Relaxed structures from a DFT study of an adlayer of atomic F on Si-terminated NiSi2(111)

They can include metastable forms and reference structures, such as a clean host or a free molecule. Learned potentials proposed many of the starting structures, and made any amorphous part.

A slab (F9Ni36Si72), relaxed in rev-vdW-DF2 with the first 54 atoms held:
117
Lattice="11.5344 0 0 -5.7672 9.9891 0 0 0 27.5" pbc="T T F"
Si 0 2.22 6
Si 3.845 2.22 6
Si 7.69 2.22 6
Si -1.922 5.55 6
Si 1.922 5.55 6
Si 5.767 5.55 6
Si -3.845 8.879 6
Si 0 8.879 6
Si 3.845 8.879 6
Ni 1.922 1.11 6.785
Ni 5.767 1.11 6.785
Ni 9.612 1.11 6.785
Ni 0 4.44 6.785
Ni 3.845 4.44 6.785
Ni 7.69 4.44 6.785
Ni -1.922 7.769 6.785
Ni 1.922 7.769 6.785
Ni 5.767 7.769 6.785
Si 0 0 7.57
Si 3.845 0 7.57
Si 7.69 0 7.57
Si -1.922 3.33 7.57
Si 1.922 3.33 7.57
Si 5.767 3.33 7.57
Si -3.845 6.659 7.57
Si 0 6.659 7.57
Si 3.845 6.659 7.57
Si 1.922 1.11 9.139
Si 5.767 1.11 9.139
Si 9.612 1.11 9.139
Si 0 4.44 9.139
Si 3.845 4.44 9.139
Si 7.69 4.44 9.139
Si -1.922 7.769 9.139
Si 1.922 7.769 9.139
Si 5.767 7.769 9.139
Ni 0 0 9.924
Ni 3.845 0 9.924
Ni 7.69 0 9.924
Ni -1.922 3.33 9.924
Ni 1.922 3.33 9.924
Ni 5.767 3.33 9.924
Ni -3.845 6.659 9.924
Ni 0 6.659 9.924
Ni 3.845 6.659 9.924
Si 0 2.22 10.709
Si 3.845 2.22 10.709
Si 7.69 2.22 10.709
Si -1.922 5.55 10.709
Si 1.922 5.55 10.709
Si 5.767 5.55 10.709
Si -3.845 8.879 10.709
Si 0 8.879 10.709
Si 3.845 8.879 10.709
Si -1.9 3.31 12.3
Si 1.946 3.322 12.294
Si 5.787 3.313 12.303
Si -3.816 6.638 12.297
Si 0.019 6.636 12.303
Si 3.867 6.65 12.281
Si -5.737 9.972 12.278
Si -1.902 9.98 12.319
Si 1.94 9.963 12.298
Ni 0.029 2.203 13.027
Ni 7.712 2.197 13.032
Ni -1.897 5.521 13.04
Ni 1.95 5.544 13.027
Ni 5.786 5.54 13.021
Ni 0.025 8.842 13.033
Ni -3.829 8.852 13.033
Ni 3.876 8.87 13.013
Ni 3.858 2.231 13.08
Si 5.79 1.077 13.817
Si 9.639 1.095 13.85
Si 7.697 4.429 13.833
Si 1.934 1.079 13.856
Si 0.039 4.426 13.851
Si 3.867 4.457 13.879
Si -1.905 7.746 13.857
Si 5.785 7.742 13.888
Si 1.958 7.75 13.895
Si 3.896 8.869 15.389
Si 0.022 2.174 15.46
Si 7.742 2.16 15.516
Si -1.879 5.503 15.545
Si 1.98 5.521 15.49
Si 5.791 5.51 15.481
Si -3.833 8.802 15.49
Si 0.066 8.8 15.544
Si 3.87 2.131 15.58
Ni 1.925 1.024 16.114
Ni 5.818 1.03 16.051
Ni 9.654 1.06 16.122
Ni 3.886 4.327 16.126
Ni 0.044 4.397 16.092
Ni 7.733 4.391 16.068
Ni -1.885 7.721 16.103
Ni 2.031 7.726 16.175
Ni 5.754 7.71 16.178
Si 5.857 3.228 16.935
Si 1.907 3.238 16.957
Si -1.883 3.292 16.992
Si 0.059 6.611 17.03
Si 7.715 6.606 17.011
Si -1.884 9.917 16.988
Si 1.961 9.948 17.018
Si 5.782 9.941 16.954
Si 3.876 7.196 17.527
F 3.887 5.621 18.04
F 5.774 3.266 18.541
F 3.911 0.011 18.596
F 7.629 0.096 18.618
F -1.899 3.307 18.602
F 2.038 3.282 18.561
F 0.045 6.599 18.64
F 7.713 6.558 18.621
F 3.917 7.96 18.939

A slab (F9Ni36Si72), relaxed in rev-vdW-DF2 with the first 54 atoms held:
117
Lattice="11.5344 0 0 -5.7672 9.9891 0 0 0 27.5" pbc="T T F"
Si 0 2.22 6
Si 3.845 2.22 6
Si 7.69 2.22 6
Si -1.922 5.55 6
Si 1.922 5.55 6
Si 5.767 5.55 6
Si -3.845 8.879 6
Si 0 8.879 6
Si 3.845 8.879 6
Ni 1.922 1.11 6.785
Ni 5.767 1.11 6.785
Ni 9.612 1.11 6.785
Ni 0 4.44 6.785
Ni 3.845 4.44 6.785
Ni 7.69 4.44 6.785
Ni -1.922 7.769 6.785
Ni 1.922 7.769 6.785
Ni 5.767 7.769 6.785
Si 0 0 7.57
Si 3.845 0 7.57
Si 7.69 0 7.57
Si -1.922 3.33 7.57
Si 1.922 3.33 7.57
Si 5.767 3.33 7.57
Si -3.845 6.659 7.57
Si 0 6.659 7.57
Si 3.845 6.659 7.57
Si 1.922 1.11 9.139
Si 5.767 1.11 9.139
Si 9.612 1.11 9.139
Si 0 4.44 9.139
Si 3.845 4.44 9.139
Si 7.69 4.44 9.139
Si -1.922 7.769 9.139
Si 1.922 7.769 9.139
Si 5.767 7.769 9.139
Ni 0 0 9.924
Ni 3.845 0 9.924
Ni 7.69 0 9.924
Ni -1.922 3.33 9.924
Ni 1.922 3.33 9.924
Ni 5.767 3.33 9.924
Ni -3.845 6.659 9.924
Ni 0 6.659 9.924
Ni 3.845 6.659 9.924
Si 0 2.22 10.709
Si 3.845 2.22 10.709
Si 7.69 2.22 10.709
Si -1.922 5.55 10.709
Si 1.922 5.55 10.709
Si 5.767 5.55 10.709
Si -3.845 8.879 10.709
Si 0 8.879 10.709
Si 3.845 8.879 10.709
Si -1.897 3.323 12.295
Si 1.96 3.308 12.32
Si 5.798 3.315 12.297
Si -3.821 6.646 12.282
Si 0.019 6.641 12.295
Si 3.866 6.642 12.293
Si -5.742 9.979 12.293
Si -1.894 9.969 12.297
Si 1.948 9.974 12.29
Ni 0.018 2.21 13.032
Ni 7.724 2.206 13.03
Ni -1.908 5.541 13.04
Ni 1.94 5.538 13.032
Ni 5.8 5.535 13.031
Ni -3.816 8.858 13.031
Ni 0.029 8.856 13.03
Ni 3.877 8.861 13.008
Ni 3.902 2.187 13.076
Si 1.935 1.089 13.827
Si 3.869 4.439 13.827
Si 5.83 1.074 13.881
Si 9.632 1.092 13.89
Si 0.013 4.432 13.858
Si 7.715 4.413 13.876
Si -1.887 7.76 13.877
Si 1.948 7.761 13.89
Si 5.793 7.754 13.858
Si 3.903 8.845 15.406
Si -0.014 2.197 15.537
Si 7.718 2.192 15.488
Si -1.902 5.538 15.49
Si 1.935 5.573 15.537
Si 5.796 5.556 15.469
Si -3.836 8.851 15.469
Si 0.038 8.869 15.488
Si 3.836 2.225 15.575
Ni 1.911 1.089 16.063
Ni 5.738 1.127 16.128
Ni 0.015 4.431 16.105
Ni 7.717 4.432 16.135
Ni 3.857 4.46 16.064
Ni -1.902 7.75 16.135
Ni 5.792 7.755 16.135
Ni 9.603 1.043 16.168
Ni 1.976 7.81 16.168
Si 1.928 3.326 16.98
Si 9.625 3.298 17.037
Si 5.76 3.391 16.957
Si -3.822 6.646 16.967
Si 0.034 6.664 17.037
Si 3.874 6.65 17.033
Si -5.745 9.968 17.033
Si -1.979 9.965 16.957
Si 2.443 9.687 17.521
F 6.84 0.491 18.019
F 0.169 0.018 18.634
F 3.902 0.06 18.56
F 1.987 3.292 18.587
F 5.744 3.251 18.56
F 9.624 3.298 18.648
F 3.913 6.506 18.635
F 0.033 6.665 18.648
F 3.088 9.316 18.94

A slab (F12Ni36Si72), relaxed in rev-vdW-DF2 with the first 54 atoms held:
120
Lattice="11.5344 0 0 -5.7672 9.9891 0 0 0 27.5" pbc="T T F"
Si 0 2.22 6
Si 3.845 2.22 6
Si 7.69 2.22 6
Si -1.922 5.55 6
Si 1.922 5.55 6
Si 5.767 5.55 6
Si -3.845 8.879 6
Si 0 8.879 6
Si 3.845 8.879 6
Ni 1.922 1.11 6.785
Ni 5.767 1.11 6.785
Ni 9.612 1.11 6.785
Ni 0 4.44 6.785
Ni 3.845 4.44 6.785
Ni 7.69 4.44 6.785
Ni -1.922 7.769 6.785
Ni 1.922 7.769 6.785
Ni 5.767 7.769 6.785
Si 0 0 7.57
Si 3.845 0 7.57
Si 7.69 0 7.57
Si -1.922 3.33 7.57
Si 1.922 3.33 7.57
Si 5.767 3.33 7.57
Si -3.845 6.659 7.57
Si 0 6.659 7.57
Si 3.845 6.659 7.57
Si 1.922 1.11 9.139
Si 5.767 1.11 9.139
Si 9.612 1.11 9.139
Si 0 4.44 9.139
Si 3.845 4.44 9.139
Si 7.69 4.44 9.139
Si -1.922 7.769 9.139
Si 1.922 7.769 9.139
Si 5.767 7.769 9.139
Ni 0 0 9.924
Ni 3.845 0 9.924
Ni 7.69 0 9.924
Ni -1.922 3.33 9.924
Ni 1.922 3.33 9.924
Ni 5.767 3.33 9.924
Ni -3.845 6.659 9.924
Ni 0 6.659 9.924
Ni 3.845 6.659 9.924
Si 0 2.22 10.709
Si 3.845 2.22 10.709
Si 7.69 2.22 10.709
Si -1.922 5.55 10.709
Si 1.922 5.55 10.709
Si 5.767 5.55 10.709
Si -3.845 8.879 10.709
Si 0 8.879 10.709
Si 3.845 8.879 10.709
Si -1.893 3.315 12.282
Si 1.941 3.322 12.296
Si 5.787 3.299 12.287
Si -3.826 6.646 12.329
Si 3.858 6.639 12.291
Si 0.017 6.651 12.285
Si -5.734 9.981 12.291
Si -1.897 9.973 12.292
Si 1.946 9.979 12.275
Ni 0.017 2.205 13.032
Ni 3.869 2.189 13.036
Ni 7.718 2.203 13.005
Ni -1.877 5.527 13.038
Ni 0.032 8.877 13.026
Ni 3.865 8.872 13.023
Ni 5.757 5.506 13.063
Ni 1.926 5.558 13.068
Ni -3.813 8.892 13.081
Si 7.724 4.416 13.823
Si -1.876 7.755 13.838
Si 5.777 7.759 13.777
Si 1.944 1.13 13.898
Si 5.792 1.097 13.893
Si 9.64 1.102 13.887
Si 0.019 4.403 13.93
Si 3.836 4.392 13.854
Si 1.942 7.771 13.859
Si 7.747 2.199 15.385
Si 3.917 2.145 15.495
Si 0.024 2.152 15.456
Si 1.956 5.433 15.485
Si -1.858 5.467 15.502
Si 5.843 5.492 15.537
Si 0.083 8.83 15.46
Si 3.856 8.853 15.451
Si -3.772 8.832 15.58
Ni 5.828 7.733 15.993
Ni 1.969 1.034 16.148
Ni 3.937 4.372 16.094
Ni 7.755 4.384 16.072
Ni 1.967 7.633 16.105
Ni -1.854 7.7 16.073
Ni 5.902 1.036 16.163
Ni 9.59 1.067 16.171
Ni 0.06 4.327 16.248
Si 3.967 6.637 16.848
Si -3.786 6.604 16.943
Si 5.722 9.883 16.942
Si 5.89 3.258 16.982
Si -0.006 6.582 16.952
Si -1.792 9.891 16.988
Si 9.596 3.273 17.053
Si 7.739 0.515 17.529
F 1.992 8.919 18.014
F 1.562 2.098 18.147
Si 1.196 3.706 18.106
F 2.733 4.267 18.188
F 0.149 6.73 18.55
F 3.966 6.691 18.453
F 7.66 6.663 18.547
F 5.807 9.793 18.546
F 5.67 3.415 18.567
F -1.931 9.957 18.59
F 9.551 3.372 18.658
F 7.706 1.246 18.954
F 0.626 3.987 19.557

A slab (F12Ni36Si72), relaxed in rev-vdW-DF2 with the first 54 atoms held:
120
Lattice="11.5344 0 0 -5.7672 9.9891 0 0 0 27.5" pbc="T T F"
Si 0 2.22 6
Si 3.845 2.22 6
Si 7.69 2.22 6
Si -1.922 5.55 6
Si 1.922 5.55 6
Si 5.767 5.55 6
Si -3.845 8.879 6
Si 0 8.879 6
Si 3.845 8.879 6
Ni 1.922 1.11 6.785
Ni 5.767 1.11 6.785
Ni 9.612 1.11 6.785
Ni 0 4.44 6.785
Ni 3.845 4.44 6.785
Ni 7.69 4.44 6.785
Ni -1.922 7.769 6.785
Ni 1.922 7.769 6.785
Ni 5.767 7.769 6.785
Si 0 0 7.57
Si 3.845 0 7.57
Si 7.69 0 7.57
Si -1.922 3.33 7.57
Si 1.922 3.33 7.57
Si 5.767 3.33 7.57
Si -3.845 6.659 7.57
Si 0 6.659 7.57
Si 3.845 6.659 7.57
Si 1.922 1.11 9.139
Si 5.767 1.11 9.139
Si 9.612 1.11 9.139
Si 0 4.44 9.139
Si 3.845 4.44 9.139
Si 7.69 4.44 9.139
Si -1.922 7.769 9.139
Si 1.922 7.769 9.139
Si 5.767 7.769 9.139
Ni 0 0 9.924
Ni 3.845 0 9.924
Ni 7.69 0 9.924
Ni -1.922 3.33 9.924
Ni 1.922 3.33 9.924
Ni 5.767 3.33 9.924
Ni -3.845 6.659 9.924
Ni 0 6.659 9.924
Ni 3.845 6.659 9.924
Si 0 2.22 10.709
Si 3.845 2.22 10.709
Si 7.69 2.22 10.709
Si -1.922 5.55 10.709
Si 1.922 5.55 10.709
Si 5.767 5.55 10.709
Si -3.845 8.879 10.709
Si 0 8.879 10.709
Si 3.845 8.879 10.709
Si -1.896 3.303 12.273
Si 1.943 3.335 12.3
Si 5.794 3.298 12.291
Si -3.821 6.641 12.316
Si 3.879 6.636 12.31
Si 0.014 6.654 12.285
Si -5.742 9.973 12.286
Si -1.909 9.975 12.292
Si 1.934 9.976 12.273
Ni 0.024 2.196 13.015
Ni 3.873 2.196 13.023
Ni 7.725 2.192 13.015
Ni -1.885 5.513 13.029
Ni 0.013 8.88 13.038
Ni 3.856 8.884 13.024
Ni 5.806 5.499 13.086
Ni 1.928 5.579 13.059
Ni -3.823 8.871 13.085
Si -1.883 7.731 13.824
Si 5.758 7.759 13.793
Si 1.95 1.117 13.869
Si 5.799 1.107 13.909
Si 9.641 1.104 13.932
Si 0.013 4.396 13.913
Si 3.845 4.4 13.869
Si 7.742 4.393 13.872
Si 1.937 7.797 13.879
Si 0.065 2.141 15.403
Si 7.749 2.217 15.396
Si 3.868 2.137 15.465
Si -1.893 5.453 15.476
Si 1.897 5.507 15.46
Si 0.052 8.856 15.478
Si 3.829 8.867 15.462
Si 5.728 5.459 15.57
Si -3.819 8.797 15.567
Ni 5.749 7.706 16.015
Ni 1.959 0.977 16.122
Ni 3.757 4.34 16.134
Ni 7.649 4.417 16.128
Ni -1.868 7.699 16.051
Ni 1.94 7.667 16.145
Ni 5.864 1.078 16.181
Ni 9.614 1.109 16.236
Ni 0.032 4.303 16.22
Si 3.879 6.559 16.942
Si 7.688 6.651 16.909
Si 5.673 3.268 17.014
Si -0.035 6.539 16.973
Si -1.818 9.891 16.961
Si 5.729 9.879 16.959
Si 7.717 0.569 17.538
Si 1.938 3.813 17.524
Si -1.387 2.979 17.555
F 1.979 2.231 18.012
F 8.798 3.827 18.018
F 1.969 8.961 18.007
F 3.934 6.697 18.541
F 7.679 6.652 18.516
F 5.747 3.466 18.607
F -0.008 6.696 18.573
F -5.636 9.784 18.554
F -1.932 9.889 18.566
F 1.953 4.568 18.933
F 7.72 1.284 18.972
F -0.75 2.62 18.981

A slab (F12Ni36Si72), relaxed in rev-vdW-DF2 with the first 54 atoms held:
120
Lattice="11.5344 0 0 -5.7672 9.9891 0 0 0 27.5" pbc="T T F"
Si 0 2.22 6
Si 3.845 2.22 6
Si 7.69 2.22 6
Si -1.922 5.55 6
Si 1.922 5.55 6
Si 5.767 5.55 6
Si -3.845 8.879 6
Si 0 8.879 6
Si 3.845 8.879 6
Ni 1.922 1.11 6.785
Ni 5.767 1.11 6.785
Ni 9.612 1.11 6.785
Ni 0 4.44 6.785
Ni 3.845 4.44 6.785
Ni 7.69 4.44 6.785
Ni -1.922 7.769 6.785
Ni 1.922 7.769 6.785
Ni 5.767 7.769 6.785
Si 0 0 7.57
Si 3.845 0 7.57
Si 7.69 0 7.57
Si -1.922 3.33 7.57
Si 1.922 3.33 7.57
Si 5.767 3.33 7.57
Si -3.845 6.659 7.57
Si 0 6.659 7.57
Si 3.845 6.659 7.57
Si 1.922 1.11 9.139
Si 5.767 1.11 9.139
Si 9.612 1.11 9.139
Si 0 4.44 9.139
Si 3.845 4.44 9.139
Si 7.69 4.44 9.139
Si -1.922 7.769 9.139
Si 1.922 7.769 9.139
Si 5.767 7.769 9.139
Ni 0 0 9.924
Ni 3.845 0 9.924
Ni 7.69 0 9.924
Ni -1.922 3.33 9.924
Ni 1.922 3.33 9.924
Ni 5.767 3.33 9.924
Ni -3.845 6.659 9.924
Ni 0 6.659 9.924
Ni 3.845 6.659 9.924
Si 0 2.22 10.709
Si 3.845 2.22 10.709
Si 7.69 2.22 10.709
Si -1.922 5.55 10.709
Si 1.922 5.55 10.709
Si 5.767 5.55 10.709
Si -3.845 8.879 10.709
Si 0 8.879 10.709
Si 3.845 8.879 10.709
Si -1.893 3.32 12.278
Si 1.939 3.308 12.293
Si 5.792 3.322 12.306
Si -3.816 6.649 12.278
Si 0.017 6.638 12.293
Si 3.87 6.652 12.306
Si -5.738 9.979 12.278
Si -1.906 9.968 12.293
Si 1.948 9.981 12.306
Ni 0.016 2.2 13.039
Ni 7.734 2.224 13.016
Ni -1.907 5.529 13.039
Ni 5.811 5.553 13.016
Ni -3.829 8.859 13.039
Ni 3.889 8.883 13.016
Ni 3.846 2.189 13.062
Ni 1.924 5.519 13.062
Ni 0.001 8.848 13.062
Si 5.81 1.107 13.802
Si 3.887 4.437 13.802
Si 1.965 7.767 13.802
Si 1.908 1.074 13.879
Si 9.649 1.109 13.939
Si -0.014 4.404 13.879
Si 7.726 4.438 13.94
Si -1.936 7.733 13.879
Si 5.804 7.768 13.94
Si 7.777 2.235 15.432
Si 5.854 5.565 15.432
Si 3.933 8.895 15.432
Si 0.05 2.21 15.475
Si 3.96 2.247 15.517
Si -1.873 5.54 15.475
Si 2.037 5.577 15.517
Si -3.795 8.869 15.475
Si 0.115 8.906 15.517
Ni 5.891 1.141 16.04
Ni 3.968 4.471 16.04
Ni 2.046 7.8 16.04
Ni 2.062 1.149 16.099
Ni 0.14 4.479 16.1
Ni -1.782 7.808 16.1
Ni 9.672 1.109 16.254
Ni 7.749 4.438 16.254
Ni 5.827 7.768 16.254
Si 4.012 0.055 16.895
Si 2.09 3.384 16.895
Si 0.168 6.714 16.896
Si 5.821 3.322 17.028
Si 3.899 6.652 17.027
Si 1.977 9.982 17.027
Si 9.168 3.037 17.552
Si 7.245 6.368 17.552
Si 5.323 9.697 17.552
F 0.93 0.499 18.018
F -0.992 3.829 18.017
F -2.914 7.158 18.017
F 3.923 0.003 18.499
F 2.001 3.33 18.499
F 0.08 6.662 18.499
F 5.612 3.201 18.615
F 3.692 6.533 18.616
F 1.77 9.862 18.616
F 8.525 2.666 18.971
F 6.603 5.996 18.971
F 4.679 9.325 18.97

A slab (F15Ni36Si72), relaxed in rev-vdW-DF2 with the first 54 atoms held:
123
Lattice="11.5344 0 0 -5.7672 9.9891 0 0 0 27.5" pbc="T T F"
Si 0 2.22 6
Si 3.845 2.22 6
Si 7.69 2.22 6
Si -1.922 5.55 6
Si 1.922 5.55 6
Si 5.767 5.55 6
Si -3.845 8.879 6
Si 0 8.879 6
Si 3.845 8.879 6
Ni 1.922 1.11 6.785
Ni 5.767 1.11 6.785
Ni 9.612 1.11 6.785
Ni 0 4.44 6.785
Ni 3.845 4.44 6.785
Ni 7.69 4.44 6.785
Ni -1.922 7.769 6.785
Ni 1.922 7.769 6.785
Ni 5.767 7.769 6.785
Si 0 0 7.57
Si 3.845 0 7.57
Si 7.69 0 7.57
Si -1.922 3.33 7.57
Si 1.922 3.33 7.57
Si 5.767 3.33 7.57
Si -3.845 6.659 7.57
Si 0 6.659 7.57
Si 3.845 6.659 7.57
Si 1.922 1.11 9.139
Si 5.767 1.11 9.139
Si 9.612 1.11 9.139
Si 0 4.44 9.139
Si 3.845 4.44 9.139
Si 7.69 4.44 9.139
Si -1.922 7.769 9.139
Si 1.922 7.769 9.139
Si 5.767 7.769 9.139
Ni 0 0 9.924
Ni 3.845 0 9.924
Ni 7.69 0 9.924
Ni -1.922 3.33 9.924
Ni 1.922 3.33 9.924
Ni 5.767 3.33 9.924
Ni -3.845 6.659 9.924
Ni 0 6.659 9.924
Ni 3.845 6.659 9.924
Si 0 2.22 10.709
Si 3.845 2.22 10.709
Si 7.69 2.22 10.709
Si -1.922 5.55 10.709
Si 1.922 5.55 10.709
Si 5.767 5.55 10.709
Si -3.845 8.879 10.709
Si 0 8.879 10.709
Si 3.845 8.879 10.709
Si 1.942 3.325 12.301
Si 5.789 3.334 12.277
Si 9.623 3.305 12.277
Si 0.023 6.638 12.276
Si 3.853 6.645 12.279
Si -3.826 6.667 12.298
Si -5.751 9.972 12.277
Si -1.895 9.978 12.276
Si 1.923 9.967 12.307
Ni 0.003 2.203 13.038
Ni 3.897 2.2 13.026
Ni -1.881 5.519 13.026
Ni 3.874 8.848 13.037
Ni 7.684 2.215 13.065
Ni 1.928 5.557 13.079
Ni 5.77 5.567 13.052
Ni -0.013 8.841 13.066
Ni -3.825 8.908 13.065
Si 1.96 1.138 13.836
Si 9.616 1.081 13.801
Si 3.865 4.425 13.805
Si 7.706 4.445 13.775
Si -1.927 7.725 13.846
Si 5.778 1.078 13.927
Si 0.02 4.425 13.92
Si 1.949 7.767 13.871
Si 5.786 7.78 13.927
Si 0.094 2.189 15.428
Si 3.933 2.213 15.444
Si -1.896 5.45 15.436
Si 7.723 2.065 15.511
Si 2.01 5.44 15.526
Si 5.919 5.589 15.491
Si 0.056 8.786 15.456
Si -3.77 8.857 15.454
Si 3.892 8.852 15.47
Ni 9.711 1.094 16.024
Ni 7.723 4.306 15.984
Ni 4.009 4.437 16.024
Ni 2.008 1.095 16.074
Ni -1.873 7.678 16.086
Ni 1.989 7.687 16.113
Ni 5.844 0.96 16.224
Ni 0.1 4.331 16.219
Ni 5.905 7.769 16.225
Si 5.827 3.247 16.9
Si -1.89 3.286 16.882
Si 0.051 6.541 16.887
Si 3.965 6.61 16.911
Si -1.867 9.926 16.876
Si -5.724 9.984 16.886
F 2.005 2.339 17.971
F -2.967 7.13 17.993
F 1.781 8.862 18.053
Si 6.862 0.373 18.171
Si 1.1 3.712 18.163
Si 6.922 7.16 18.162
F 9.315 3.584 18.425
F -2.21 9.805 18.443
F 0 0.34 18.456
F 5.742 3.198 18.507
F -0.026 6.745 18.484
F 3.893 6.755 18.513
F 8.159 1.23 18.578
F 6.656 5.644 18.616
F 2.217 4.732 18.692
F 0.227 3.357 19.439
F 6.012 0.264 19.506
F 6.723 8.025 19.477

A slab (F15Ni36Si72), relaxed in rev-vdW-DF2 with the first 54 atoms held:
123
Lattice="11.5344 0 0 -5.7672 9.9891 0 0 0 27.5" pbc="T T F"
Si 0 2.22 6
Si 3.845 2.22 6
Si 7.69 2.22 6
Si -1.922 5.55 6
Si 1.922 5.55 6
Si 5.767 5.55 6
Si -3.845 8.879 6
Si 0 8.879 6
Si 3.845 8.879 6
Ni 1.922 1.11 6.785
Ni 5.767 1.11 6.785
Ni 9.612 1.11 6.785
Ni 0 4.44 6.785
Ni 3.845 4.44 6.785
Ni 7.69 4.44 6.785
Ni -1.922 7.769 6.785
Ni 1.922 7.769 6.785
Ni 5.767 7.769 6.785
Si 0 0 7.57
Si 3.845 0 7.57
Si 7.69 0 7.57
Si -1.922 3.33 7.57
Si 1.922 3.33 7.57
Si 5.767 3.33 7.57
Si -3.845 6.659 7.57
Si 0 6.659 7.57
Si 3.845 6.659 7.57
Si 1.922 1.11 9.139
Si 5.767 1.11 9.139
Si 9.612 1.11 9.139
Si 0 4.44 9.139
Si 3.845 4.44 9.139
Si 7.69 4.44 9.139
Si -1.922 7.769 9.139
Si 1.922 7.769 9.139
Si 5.767 7.769 9.139
Ni 0 0 9.924
Ni 3.845 0 9.924
Ni 7.69 0 9.924
Ni -1.922 3.33 9.924
Ni 1.922 3.33 9.924
Ni 5.767 3.33 9.924
Ni -3.845 6.659 9.924
Ni 0 6.659 9.924
Ni 3.845 6.659 9.924
Si 0 2.22 10.709
Si 3.845 2.22 10.709
Si 7.69 2.22 10.709
Si -1.922 5.55 10.709
Si 1.922 5.55 10.709
Si 5.767 5.55 10.709
Si -3.845 8.879 10.709
Si 0 8.879 10.709
Si 3.845 8.879 10.709
Si 1.942 3.326 12.301
Si 5.79 3.334 12.277
Si 9.623 3.305 12.278
Si 0.023 6.637 12.276
Si 3.853 6.645 12.279
Si -3.826 6.667 12.298
Si -5.751 9.973 12.277
Si -1.894 9.978 12.275
Si 1.923 9.967 12.307
Ni 0.004 2.203 13.037
Ni 3.897 2.2 13.025
Ni -1.881 5.519 13.026
Ni 3.875 8.848 13.036
Ni 7.684 2.215 13.066
Ni 1.928 5.557 13.079
Ni 5.771 5.567 13.051
Ni -0.013 8.841 13.066
Ni -3.824 8.908 13.064
Si 1.961 1.139 13.835
Si 9.617 1.081 13.8
Si 3.865 4.425 13.804
Si 7.706 4.445 13.776
Si -1.927 7.725 13.846
Si 5.777 1.078 13.927
Si 0.02 4.426 13.921
Si 1.949 7.767 13.871
Si 5.787 7.78 13.926
Si 0.093 2.191 15.428
Si 3.933 2.214 15.443
Si -1.896 5.45 15.437
Si 7.722 2.064 15.514
Si 2.01 5.441 15.526
Si 5.919 5.588 15.49
Si 0.056 8.786 15.456
Si -3.77 8.857 15.453
Si 3.893 8.852 15.469
Ni 9.712 1.094 16.023
Ni 7.723 4.305 15.985
Ni 4.008 4.437 16.023
Ni 2.007 1.096 16.071
Ni -1.874 7.678 16.086
Ni 1.99 7.688 16.113
Ni 5.842 0.96 16.226
Ni 0.1 4.333 16.22
Ni 5.905 7.768 16.224
Si 5.825 3.247 16.9
Si -1.891 3.285 16.883
Si 0.052 6.543 16.888
Si 3.965 6.61 16.911
Si -1.869 9.926 16.875
Si -5.723 9.985 16.885
F 2.01 2.343 17.968
F -2.966 7.131 17.993
F 1.793 8.869 18.048
Si 6.857 0.372 18.174
Si 1.101 3.713 18.163
Si 6.922 7.159 18.16
F 9.318 3.582 18.427
F -2.22 9.808 18.44
F 0.003 0.339 18.455
F 5.735 3.198 18.508
F -0.026 6.751 18.484
F 3.894 6.755 18.513
F 8.14 1.241 18.593
F 6.66 5.642 18.612
F 2.214 4.736 18.695
F 0.228 3.351 19.439
F 6.001 0.241 19.504
F 6.72 8.021 19.476
